Relaxed surfaces of FePd5 (Cmmm)

Miller indices refer to the conventional cell with roughly a = 3.9 Å, b = 11.6 Å, c = 3.9 Å. A slab's termination, or an adsorbate's site, needn't be the most stable one. Unless it was free, the lattice is the bulk crystal's, which may come from another functional.

A (131) slab (4 Fe and 20 Pd atoms, net moment 20 μB), relaxed in RPBE:
24
Lattice="5.6071 0 0 -1.4555 7.2134 0 0 0 21.1847" pbc="T T F"
Pd -0.04 1.601 7.154
Pd 1.373 3.996 7.182
Pd 4.14 3.983 7.167
Pd -0.059 6.489 7.193
Pd 2.748 6.464 7.188
Fe 2.794 1.649 7.362
Fe 0.001 0.007 9.396
Pd 1.372 2.356 9.423
Pd 4.2 2.379 9.443
Pd 1.355 7.207 9.442
Pd -0.036 4.852 9.498
Pd 2.772 4.858 9.501
Pd 1.42 0.727 11.686
Pd 4.219 0.721 11.684
Pd 2.791 3.2 11.742
Pd 4.18 5.585 11.743
Pd 0.012 3.223 11.762
Fe 1.383 5.572 11.789
Fe 4.197 3.93 13.823
Pd 0.011 1.583 14.002
Pd 2.851 1.596 14.018
Pd 1.423 3.978 14.03
Pd -0.012 6.304 13.992
Pd 2.787 6.329 13.997

A (131) slab with H added as an adsorbate (8 Fe, 1 H and 40 Pd atoms, net moment 39.1 μB), relaxed in RPBE with the first 24 atoms held:
49
Lattice="4.1516 7.2134 0 -7.0625 7.2134 0 0 0 21.1847" pbc="T T F"
Pd -0.04 1.601 5.904
Pd -1.467 3.983 5.917
Pd 1.373 3.996 5.932
Pd -5.666 6.489 5.943
Pd -2.859 6.464 5.938
Pd -0.059 6.489 5.943
Pd 2.748 6.464 5.938
Pd -1.495 8.815 5.904
Pd -2.922 11.196 5.917
Pd -0.083 11.21 5.932
Fe -4.269 8.863 6.112
Fe 1.338 8.863 6.112
Fe 0.001 0.007 8.146
Fe -1.455 7.221 8.146
Pd -1.407 2.379 8.193
Pd -0.036 4.852 8.248
Pd -4.252 7.207 8.192
Pd 1.355 7.207 8.192
Pd -5.69 9.57 8.173
Pd -2.862 9.593 8.193
Pd -0.083 9.57 8.173
Pd -1.492 12.065 8.248
Pd -2.835 4.858 8.251
Pd 2.772 4.858 8.251
Pd -5.651 7.938 10.437
Pd -2.846 7.931 10.44
Pd -0.042 7.933 10.433
Pd 2.76 7.93 10.435
Pd -2.821 3.195 10.495
Pd 0.01 3.223 10.509
Fe -4.224 5.564 10.535
Pd -1.436 5.578 10.5
Fe 1.384 5.572 10.544
Pd -4.271 10.407 10.504
Pd -1.445 10.43 10.513
Pd -2.879 12.79 10.504
Fe -1.404 3.91 12.573
Fe -2.855 11.135 12.577
Pd -0.019 6.304 12.741
Pd -0.017 1.593 12.759
Pd 1.412 3.978 12.784
Pd -5.632 6.314 12.774
Pd -2.808 6.328 12.78
Pd 2.786 6.324 12.751
Pd -4.23 8.811 12.799
Pd -1.446 8.805 12.759
Pd 1.38 8.8 12.764
Pd -0.038 11.187 12.782
H -4.213 7.141 13.591

A (131) slab with H added as an adsorbate (8 Fe, 1 H and 40 Pd atoms, net moment 39.1 μB), relaxed in RPBE with the first 24 atoms held:
49
Lattice="4.1516 7.2134 0 -7.0625 7.2134 0 0 0 21.1847" pbc="T T F"
Pd -0.04 1.601 5.904
Pd -1.467 3.983 5.917
Pd 1.373 3.996 5.932
Pd -5.666 6.489 5.943
Pd -2.859 6.464 5.938
Pd -0.059 6.489 5.943
Pd 2.748 6.464 5.938
Pd -1.495 8.815 5.904
Pd -2.922 11.196 5.917
Pd -0.083 11.21 5.932
Fe -4.269 8.863 6.112
Fe 1.338 8.863 6.112
Fe 0.001 0.007 8.146
Fe -1.455 7.221 8.146
Pd -1.407 2.379 8.193
Pd -0.036 4.852 8.248
Pd -4.252 7.207 8.192
Pd 1.355 7.207 8.192
Pd -5.69 9.57 8.173
Pd -2.862 9.593 8.193
Pd -0.083 9.57 8.173
Pd -1.492 12.065 8.248
Pd -2.835 4.858 8.251
Pd 2.772 4.858 8.251
Pd -2.843 7.946 10.442
Pd 2.764 7.942 10.438
Pd -5.636 7.952 10.447
Pd -0.039 7.952 10.443
Pd -2.818 3.206 10.491
Pd 0.01 3.228 10.512
Fe -4.219 5.58 10.54
Pd -1.427 5.595 10.491
Fe 1.383 5.58 10.543
Pd -4.273 10.424 10.498
Pd -1.445 10.446 10.519
Pd -2.879 12.811 10.491
Fe -1.416 3.943 12.57
Fe -2.878 11.183 12.579
Pd -5.62 6.307 12.747
Pd -0.012 6.319 12.742
Pd -0.003 1.587 12.756
Pd 1.402 3.989 12.782
Pd -2.815 6.327 12.756
Pd 2.785 6.334 12.753
Pd -4.252 8.802 12.803
Pd -1.423 8.801 12.792
Pd 1.393 8.818 12.768
Pd -0.024 11.205 12.781
H -2.844 9.479 13.607

A (131) slab with S added as an adsorbate (8 Fe, 40 Pd and 1 S atoms, net moment 38.7 μB), relaxed in RPBE with the first 24 atoms held:
49
Lattice="4.1516 7.2134 0 -7.0625 7.2134 0 0 0 21.1847" pbc="T T F"
Pd -0.04 1.601 5.904
Pd -1.467 3.983 5.917
Pd 1.373 3.996 5.932
Pd -5.666 6.489 5.943
Pd -2.859 6.464 5.938
Pd -0.059 6.489 5.943
Pd 2.748 6.464 5.938
Pd -1.495 8.815 5.904
Pd -2.922 11.196 5.917
Pd -0.083 11.21 5.932
Fe -4.269 8.863 6.112
Fe 1.338 8.863 6.112
Fe 0.001 0.007 8.146
Fe -1.455 7.221 8.146
Pd -1.407 2.379 8.193
Pd -0.036 4.852 8.248
Pd -4.252 7.207 8.192
Pd 1.355 7.207 8.192
Pd -5.69 9.57 8.173
Pd -2.862 9.593 8.193
Pd -0.083 9.57 8.173
Pd -1.492 12.065 8.248
Pd -2.835 4.858 8.251
Pd 2.772 4.858 8.251
Pd -2.842 7.943 10.433
Pd 2.768 7.939 10.443
Pd -2.808 3.207 10.505
Pd 0.006 3.231 10.52
Fe -4.217 5.569 10.54
Pd -1.421 5.605 10.472
Fe 1.385 5.567 10.54
Pd -5.649 7.949 10.45
Pd -0.02 7.956 10.457
Pd -4.275 10.414 10.494
Pd -1.441 10.439 10.514
Pd -2.88 12.802 10.485
Fe -1.417 4.02 12.636
Fe -2.869 11.144 12.574
Pd -5.615 6.294 12.73
Pd -2.828 6.332 12.737
Pd -0.012 6.299 12.733
Pd 2.8 6.294 12.748
Pd 0.07 1.545 12.815
Pd 1.446 3.972 12.792
Pd -4.199 8.802 12.772
Pd -1.464 8.791 12.758
Pd 1.333 8.757 12.832
Pd -0.06 11.188 12.789
S -1.37 2.564 14.309
